Relaxed structures from a DFT study of these cases:
- the etch step (*N)3SiF + F2(g) → (*N)2SiF2 + *NF (F2 breaking the Si-N back bond) on amorphous Si3N4 with 4.3 F and 4.3 NH per nm²
- the etch step F2(g) → F (on a further H) + F (on a further N), with the surface's N-H parted, which frees HF (the first reaction of F2 near the Si-N back bond of (*N)3SiF) on amorphous Si3N4 with 4.3 F and 4.3 NH per nm²

They can include metastable forms, forms that only their symmetry keeps from distorting, and reference structures, such as a clean host or a free molecule. Many lattices were held, and may come from another functional. Learned potentials proposed many of the starting structures, and made any amorphous part.

A slab (7 F, 18 H, 41 N and 31 Si atoms), relaxed in r2SCAN+rVV10 with the first 39 atoms held:
97
Lattice="10.7284 0 0 0.5929 10.8538 0 0 0 22.5" pbc="T T F"
H 2.188 4.547 6
H 5.754 2.33 6.18
H 10.494 4.261 6.169
H 3.997 7.335 6.398
H 6.981 8.052 6.418
H 3.483 2.948 6.589
H 6.258 10.457 6.727
H 5.228 4.859 6.786
Si 1.007 4.577 6.898
H 1.956 8.568 7.009
H 10.335 1.802 7.179
N 3.734 6.919 7.282
Si 5.192 1.868 7.478
N 3.711 2.662 7.536
N 8.811 6.255 7.483
H 2.967 10.382 7.474
N 5.474 0.144 7.553
H 8.732 0.884 7.606
H 11.187 8.916 7.608
N 0.959 6.191 7.706
Si 7.428 7.49 7.714
N 8.138 0.096 7.828
Si 4.791 5.75 7.882
Si 2.231 7.385 7.867
N 10.335 8.554 8.019
N 1.193 3.546 8.275
Si 10.277 6.88 8.401
N 3.258 10.443 8.433
Si 10.619 2.415 8.501
N 6.178 6.616 8.522
Si 6.697 0.455 8.707
N 6.376 2.136 8.839
Si 2.889 3.427 8.774
Si 9.291 9.658 8.783
Si 8.696 4.95 8.914
N 7.897 8.588 8.904
N 9.094 3.269 8.985
N 3.942 4.813 9.137
N 2.371 7.853 9.543
Si 2.269 0.788 9.645
N 0.541 1.165 9.607
Si 3.496 9.253 9.636
Si 7.467 3.054 9.805
N 9.807 5.961 9.791
N 7.267 4.75 9.854
N 3.068 2.273 10.004
N 4.998 8.629 10.014
Si 6.658 8.907 10.047
Si 6.437 6.204 10.205
N 9.664 10.434 10.309
N 7.122 10.527 10.347
Si 3.946 5.086 10.834
N 3.448 10.551 10.827
Si 10.51 0.252 10.881
Si 1.997 7.069 11.142
N 7.118 7.555 11.053
N 5.029 6.288 11.235
N 2.33 5.318 11.348
N 7.703 2.56 11.431
Si 10.074 5.774 11.452
Si 8.438 10.286 11.526
Si 3.711 2.449 11.591
N 4.714 3.788 11.591
Si 4.706 7.931 11.624
N 0.997 9.78 11.723
N 10.533 4.106 11.8
N 0.408 7.089 11.754
N 4.8 1.254 12.139
N 10.254 1.424 12.159
Si 9.315 2.887 12.201
N 3.06 8.031 12.152
Si 4.504 10.652 12.218
Si 1.459 4.162 12.39
N 9.003 8.847 12.412
Si 6.466 1.758 12.472
H 5.041 4.066 12.513
N 8.752 5.999 12.523
Si 7.966 7.493 12.503
Si 10.698 8.598 12.496
N 5.412 9.223 12.541
N 2.339 2.674 12.643
N 7.316 0.348 12.851
Si 2.203 9.433 12.923
F 9.911 0.681 13.367
H 8.755 5.448 13.374
N 3.225 10.746 13.438
H 5.63 9.099 13.525
F 6.301 2.72 13.728
F 8.935 3.145 13.721
H 7.707 0.156 13.761
F 1.36 4.831 13.838
F 7.077 7.513 13.832
Si 2.319 1.516 13.947
N 0.951 8.781 13.923
H 1.086 8.058 14.616
F 1.014 1.687 14.803
F 3.513 1.896 14.918

A slab (7 F, 18 H, 41 N and 31 Si atoms), relaxed in r2SCAN+rVV10 with the first 39 atoms held:
97
Lattice="10.7284 0 0 0.5929 10.8538 0 0 0 25" pbc="T T F"
H 2.188 4.547 6
H 5.754 2.33 6.18
H 10.494 4.261 6.169
H 3.997 7.335 6.398
H 6.981 8.052 6.418
H 3.483 2.948 6.589
H 6.258 10.457 6.727
H 5.228 4.859 6.786
Si 1.007 4.577 6.898
H 1.956 8.568 7.009
H 10.335 1.802 7.179
N 3.734 6.919 7.282
Si 5.192 1.868 7.478
N 3.711 2.662 7.536
N 8.811 6.255 7.483
H 2.967 10.382 7.474
N 5.474 0.144 7.553
H 8.732 0.884 7.606
H 11.187 8.916 7.608
N 0.959 6.191 7.706
Si 7.428 7.49 7.714
N 8.138 0.096 7.828
Si 4.791 5.75 7.882
Si 2.231 7.385 7.867
N 10.335 8.554 8.019
N 1.193 3.546 8.275
Si 10.277 6.88 8.401
N 3.258 10.443 8.433
Si 10.619 2.415 8.501
N 6.178 6.616 8.522
Si 6.697 0.455 8.707
N 6.376 2.136 8.839
Si 2.889 3.427 8.774
Si 9.291 9.658 8.783
Si 8.696 4.95 8.914
N 7.897 8.588 8.904
N 9.094 3.269 8.985
N 3.942 4.813 9.137
N 2.371 7.853 9.543
Si 2.248 0.782 9.636
N 0.529 1.134 9.556
Si 3.498 9.247 9.618
Si 7.496 3.034 9.828
N 9.799 5.972 9.798
N 7.27 4.747 9.877
N 3.075 2.25 10.004
N 4.985 8.632 10.006
Si 6.641 8.93 10.027
Si 6.417 6.2 10.208
N 7.078 10.538 10.324
N 9.605 10.52 10.325
Si 3.935 5.086 10.825
Si 10.465 0.311 10.882
N 3.372 10.505 10.852
Si 1.988 7.039 11.082
N 7.013 7.597 11.087
N 5.007 6.285 11.235
N 2.302 5.328 11.264
N 7.816 2.496 11.431
Si 10.026 5.741 11.462
Si 3.666 2.454 11.636
N 4.649 3.798 11.625
Si 4.75 7.944 11.635
N 0.911 9.711 11.594
Si 8.369 10.383 11.565
N 10.513 4.117 11.831
N 0.406 7.053 11.754
N 3.04 7.981 12.106
N 4.757 1.28 12.22
Si 9.414 2.764 12.247
N 10.479 1.382 12.253
Si 1.439 4.245 12.347
Si 10.586 8.564 12.285
N 8.942 8.835 12.342
Si 4.423 10.725 12.296
Si 6.516 1.722 12.528
H 5.049 4.059 12.521
N 8.726 6.026 12.528
Si 7.903 7.495 12.516
N 2.214 2.721 12.57
N 5.243 9.27 12.636
Si 2.249 9.441 12.605
N 7.353 0.36 12.931
Si 1.264 1.424 13.216
N 2.316 0.012 13.302
H 8.59 5.373 13.291
H 5.758 9.271 13.531
F 6.307 2.837 13.649
F 8.998 3.09 13.747
F 1.422 4.981 13.768
F 6.989 7.468 13.809
N 0.932 8.7 13.823
H 7.358 10.517 14.054
H 1.115 7.919 14.456
F 0.79 1.819 14.667
F 11.218 9.762 14.655
F 6.773 10.054 14.764

A slab (7 F, 18 H, 41 N and 31 Si atoms), relaxed in r2SCAN+rVV10 with the first 39 atoms held:
97
Lattice="10.7284 0 0 0.5929 10.8538 0 0 0 25" pbc="T T F"
H 2.188 4.547 6
H 5.754 2.33 6.18
H 10.494 4.261 6.169
H 3.997 7.335 6.398
H 6.981 8.052 6.418
H 3.483 2.948 6.589
H 6.258 10.457 6.727
H 5.228 4.859 6.786
Si 1.007 4.577 6.898
H 1.956 8.568 7.009
H 10.335 1.802 7.179
N 3.734 6.919 7.282
Si 5.192 1.868 7.478
N 3.711 2.662 7.536
N 8.811 6.255 7.483
H 2.967 10.382 7.474
N 5.474 0.144 7.553
H 8.732 0.884 7.606
H 11.187 8.916 7.608
N 0.959 6.191 7.706
Si 7.428 7.49 7.714
N 8.138 0.096 7.828
Si 4.791 5.75 7.882
Si 2.231 7.385 7.867
N 10.335 8.554 8.019
N 1.193 3.546 8.275
Si 10.277 6.88 8.401
N 3.258 10.443 8.433
Si 10.619 2.415 8.501
N 6.178 6.616 8.522
Si 6.697 0.455 8.707
N 6.376 2.136 8.839
Si 2.889 3.427 8.774
Si 9.291 9.658 8.783
Si 8.696 4.95 8.914
N 7.897 8.588 8.904
N 9.094 3.269 8.985
N 3.942 4.813 9.137
N 2.371 7.853 9.543
Si 2.263 0.796 9.618
N 0.541 1.135 9.557
Si 3.483 9.262 9.638
Si 7.497 3.033 9.815
N 9.793 5.962 9.791
N 7.268 4.739 9.882
N 3.072 2.272 10.01
N 4.981 8.643 10.029
Si 6.641 8.916 10.038
Si 6.42 6.199 10.212
N 7.107 10.531 10.346
N 9.646 10.51 10.313
Si 3.925 5.097 10.829
N 3.424 10.566 10.81
Si 10.529 0.25 10.89
Si 1.955 7.076 11.111
N 7.058 7.578 11.069
N 5.007 6.295 11.236
N 2.298 5.344 11.281
N 7.794 2.445 11.414
Si 10.014 5.754 11.458
Si 8.429 10.324 11.517
Si 3.676 2.455 11.624
N 4.647 3.808 11.645
Si 4.688 7.945 11.637
N 0.962 9.675 11.618
N 11.096 7.055 11.743
N 10.498 4.108 11.815
N 3.027 8 12.146
N 4.757 1.264 12.206
N 10.494 1.361 12.247
Si 9.427 2.743 12.227
Si 1.42 4.265 12.345
Si 4.377 10.708 12.266
Si 10.636 8.566 12.443
N 8.955 8.854 12.374
Si 6.474 1.749 12.49
N 8.705 6.019 12.534
Si 7.919 7.507 12.508
N 2.208 2.712 12.568
H 4.96 4.086 12.571
N 5.271 9.273 12.619
N 7.385 0.381 12.887
Si 2.128 9.362 12.863
Si 1.265 1.386 13.224
H 8.638 5.406 13.339
N 2.929 10.844 13.312
H 5.519 9.124 13.59
F 6.325 2.786 13.68
F 8.986 3.042 13.727
F 1.37 4.951 13.78
F 7.028 7.562 13.833
H 8.018 10.775 13.785
N 0.857 8.793 13.88
F 3.401 3.139 14.362
H 0.95 8.13 14.636
F 0.786 1.784 14.671
F 4.23 3.46 15.592

A slab (7 F, 18 H, 41 N and 31 Si atoms), relaxed in r2SCAN+rVV10 with the first 39 atoms held:
97
Lattice="10.7284 0 0 0.5929 10.8538 0 0 0 25" pbc="T T F"
H 2.188 4.547 6
H 5.754 2.33 6.18
H 10.494 4.261 6.169
H 3.997 7.335 6.398
H 6.981 8.052 6.418
H 3.483 2.948 6.589
H 6.258 10.457 6.727
H 5.228 4.859 6.786
Si 1.007 4.577 6.898
H 1.956 8.568 7.009
H 10.335 1.802 7.179
N 3.734 6.919 7.282
Si 5.192 1.868 7.478
N 3.711 2.662 7.536
N 8.811 6.255 7.483
H 2.967 10.382 7.474
N 5.474 0.144 7.553
H 8.732 0.884 7.606
H 11.187 8.916 7.608
N 0.959 6.191 7.706
Si 7.428 7.49 7.714
N 8.138 0.096 7.828
Si 4.791 5.75 7.882
Si 2.231 7.385 7.867
N 10.335 8.554 8.019
N 1.193 3.546 8.275
Si 10.277 6.88 8.401
N 3.258 10.443 8.433
Si 10.619 2.415 8.501
N 6.178 6.616 8.522
Si 6.697 0.455 8.707
N 6.376 2.136 8.839
Si 2.889 3.427 8.774
Si 9.291 9.658 8.783
Si 8.696 4.95 8.914
N 7.897 8.588 8.904
N 9.094 3.269 8.985
N 3.942 4.813 9.137
N 2.371 7.853 9.543
Si 2.266 0.799 9.618
N 0.542 1.139 9.56
Si 3.482 9.263 9.637
Si 7.495 3.034 9.814
N 9.794 5.96 9.792
N 7.268 4.74 9.882
N 3.085 2.27 10.002
N 4.98 8.641 10.029
Si 6.64 8.917 10.037
Si 6.419 6.199 10.211
N 7.105 10.531 10.347
N 9.644 10.511 10.313
Si 3.923 5.097 10.827
N 3.424 10.565 10.809
Si 10.525 0.255 10.892
Si 1.955 7.072 11.111
N 7.057 7.579 11.069
N 5.007 6.293 11.239
N 2.295 5.34 11.281
N 7.785 2.449 11.416
Si 10.017 5.752 11.46
Si 8.428 10.325 11.517
Si 3.656 2.458 11.632
N 4.644 3.805 11.642
Si 4.686 7.945 11.636
N 0.96 9.678 11.617
N 11.095 7.055 11.745
N 10.495 4.11 11.828
N 3.025 7.998 12.148
N 4.749 1.268 12.21
Si 9.423 2.743 12.232
N 10.479 1.358 12.254
Si 1.428 4.243 12.344
Si 4.373 10.709 12.265
Si 10.636 8.568 12.439
N 8.954 8.857 12.376
Si 6.464 1.746 12.478
N 8.705 6.021 12.535
Si 7.919 7.509 12.506
N 2.207 2.709 12.567
H 4.984 4.094 12.554
N 5.27 9.274 12.617
N 7.375 0.381 12.887
Si 2.126 9.365 12.86
Si 1.27 1.399 13.211
H 8.64 5.408 13.338
N 2.927 10.844 13.312
H 5.52 9.126 13.588
F 6.31 2.78 13.684
F 8.972 3.044 13.73
F 1.4 4.936 13.784
F 7.029 7.563 13.835
H 8.006 10.775 13.784
N 0.856 8.791 13.879
H 0.955 8.11 14.619
F 0.788 1.781 14.668
F 4.457 2.04 15.247
F 3.416 1.583 16.075

A slab (7 F, 18 H, 41 N and 31 Si atoms), relaxed in r2SCAN+rVV10 with the first 39 atoms held:
97
Lattice="10.7284 0 0 0.5929 10.8538 0 0 0 25" pbc="T T F"
H 2.188 4.547 6
H 5.754 2.33 6.18
H 10.494 4.261 6.169
H 3.997 7.335 6.398
H 6.981 8.052 6.418
H 3.483 2.948 6.589
H 6.258 10.457 6.727
H 5.228 4.859 6.786
Si 1.007 4.577 6.898
H 1.956 8.568 7.009
H 10.335 1.802 7.179
N 3.734 6.919 7.282
Si 5.192 1.868 7.478
N 3.711 2.662 7.536
N 8.811 6.255 7.483
H 2.967 10.382 7.474
N 5.474 0.144 7.553
H 8.732 0.884 7.606
H 11.187 8.916 7.608
N 0.959 6.191 7.706
Si 7.428 7.49 7.714
N 8.138 0.096 7.828
Si 4.791 5.75 7.882
Si 2.231 7.385 7.867
N 10.335 8.554 8.019
N 1.193 3.546 8.275
Si 10.277 6.88 8.401
N 3.258 10.443 8.433
Si 10.619 2.415 8.501
N 6.178 6.616 8.522
Si 6.697 0.455 8.707
N 6.376 2.136 8.839
Si 2.889 3.427 8.774
Si 9.291 9.658 8.783
Si 8.696 4.95 8.914
N 7.897 8.588 8.904
N 9.094 3.269 8.985
N 3.942 4.813 9.137
N 2.371 7.853 9.543
Si 2.267 0.799 9.618
N 0.543 1.139 9.561
Si 3.482 9.262 9.637
Si 7.495 3.033 9.815
N 9.794 5.96 9.792
N 7.268 4.74 9.882
N 3.085 2.269 10.003
N 4.98 8.64 10.028
Si 6.639 8.916 10.037
Si 6.419 6.199 10.211
N 7.104 10.531 10.347
N 9.644 10.513 10.313
Si 3.923 5.097 10.827
N 3.426 10.565 10.809
Si 10.526 0.254 10.892
Si 1.955 7.072 11.111
N 7.057 7.578 11.068
N 5.007 6.294 11.239
N 2.296 5.341 11.28
N 7.786 2.45 11.418
Si 10.017 5.752 11.459
Si 8.427 10.326 11.516
Si 3.657 2.458 11.632
N 4.645 3.805 11.641
Si 4.685 7.945 11.635
N 0.961 9.677 11.614
N 11.095 7.056 11.742
N 10.495 4.109 11.826
N 3.025 7.999 12.148
N 4.747 1.269 12.219
Si 9.423 2.744 12.231
N 10.479 1.357 12.254
Si 1.428 4.244 12.343
Si 4.374 10.708 12.265
Si 10.635 8.568 12.437
N 8.953 8.858 12.374
Si 6.465 1.748 12.486
N 8.706 6.021 12.535
Si 7.92 7.509 12.505
N 2.207 2.71 12.567
H 4.987 4.092 12.553
N 5.271 9.274 12.615
N 7.377 0.382 12.887
Si 2.125 9.365 12.861
Si 1.271 1.399 13.205
H 8.639 5.408 13.337
N 2.927 10.845 13.311
H 5.535 9.127 13.582
F 6.31 2.78 13.69
F 8.976 3.044 13.731
F 1.398 4.937 13.782
F 7.03 7.563 13.833
H 8.013 10.774 13.783
N 0.852 8.795 13.877
H 0.946 8.129 14.631
F 0.797 1.783 14.669
F 1.711 10.736 16.329
F 1.786 9.576 17.12

A slab (7 F, 18 H, 41 N and 31 Si atoms), relaxed in r2SCAN+rVV10 with the first 39 atoms held:
97
Lattice="10.7284 0 0 0.5929 10.8538 0 0 0 22.5" pbc="T T F"
H 2.188 4.547 6
H 5.754 2.33 6.18
H 10.494 4.261 6.169
H 3.997 7.335 6.398
H 6.981 8.052 6.418
H 3.483 2.948 6.589
H 6.258 10.457 6.727
H 5.228 4.859 6.786
Si 1.007 4.577 6.898
H 1.956 8.568 7.009
H 10.335 1.802 7.179
N 3.734 6.919 7.282
Si 5.192 1.868 7.478
N 3.711 2.662 7.536
N 8.811 6.255 7.483
H 2.967 10.382 7.474
N 5.474 0.144 7.553
H 8.732 0.884 7.606
H 11.187 8.916 7.608
N 0.959 6.191 7.706
Si 7.428 7.49 7.714
N 8.138 0.096 7.828
Si 4.791 5.75 7.882
Si 2.231 7.385 7.867
N 10.335 8.554 8.019
N 1.193 3.546 8.275
Si 10.277 6.88 8.401
N 3.258 10.443 8.433
Si 10.619 2.415 8.501
N 6.178 6.616 8.522
Si 6.697 0.455 8.707
N 6.376 2.136 8.839
Si 2.889 3.427 8.774
Si 9.291 9.658 8.783
Si 8.696 4.95 8.914
N 7.897 8.588 8.904
N 9.094 3.269 8.985
N 3.942 4.813 9.137
N 2.371 7.853 9.543
Si 2.27 0.788 9.645
N 0.542 1.164 9.607
Si 3.496 9.253 9.636
Si 7.467 3.053 9.804
N 9.808 5.961 9.791
N 7.267 4.75 9.855
N 3.068 2.274 10.004
N 4.998 8.63 10.015
Si 6.658 8.908 10.047
Si 6.437 6.204 10.205
N 9.664 10.436 10.308
N 7.122 10.527 10.347
Si 3.946 5.086 10.834
N 3.448 10.552 10.827
Si 10.51 0.251 10.881
Si 1.996 7.069 11.142
N 7.118 7.555 11.052
N 5.028 6.288 11.235
N 2.329 5.318 11.348
N 7.704 2.555 11.429
Si 10.074 5.774 11.452
Si 8.438 10.288 11.525
Si 3.71 2.449 11.592
N 4.713 3.788 11.592
Si 4.706 7.931 11.624
N 0.998 9.779 11.722
N 10.532 4.106 11.802
N 0.407 7.09 11.753
N 4.799 1.254 12.139
N 10.251 1.422 12.159
Si 9.314 2.887 12.201
N 3.059 8.031 12.152
Si 4.504 10.652 12.218
Si 1.458 4.162 12.391
N 9.002 8.848 12.411
Si 6.466 1.757 12.471
H 5.038 4.066 12.515
N 8.752 6 12.523
Si 7.965 7.494 12.503
Si 10.697 8.599 12.495
N 5.412 9.223 12.542
N 2.338 2.674 12.645
N 7.318 0.35 12.852
Si 2.203 9.432 12.923
F 9.916 0.681 13.37
H 8.753 5.449 13.373
N 3.224 10.746 13.438
H 5.625 9.099 13.527
F 6.3 2.726 13.723
F 8.934 3.146 13.721
H 7.701 0.148 13.763
F 1.36 4.832 13.838
F 7.076 7.512 13.832
Si 2.322 1.516 13.948
N 0.95 8.782 13.923
H 1.083 8.062 14.62
F 1.019 1.688 14.807
F 3.52 1.893 14.915
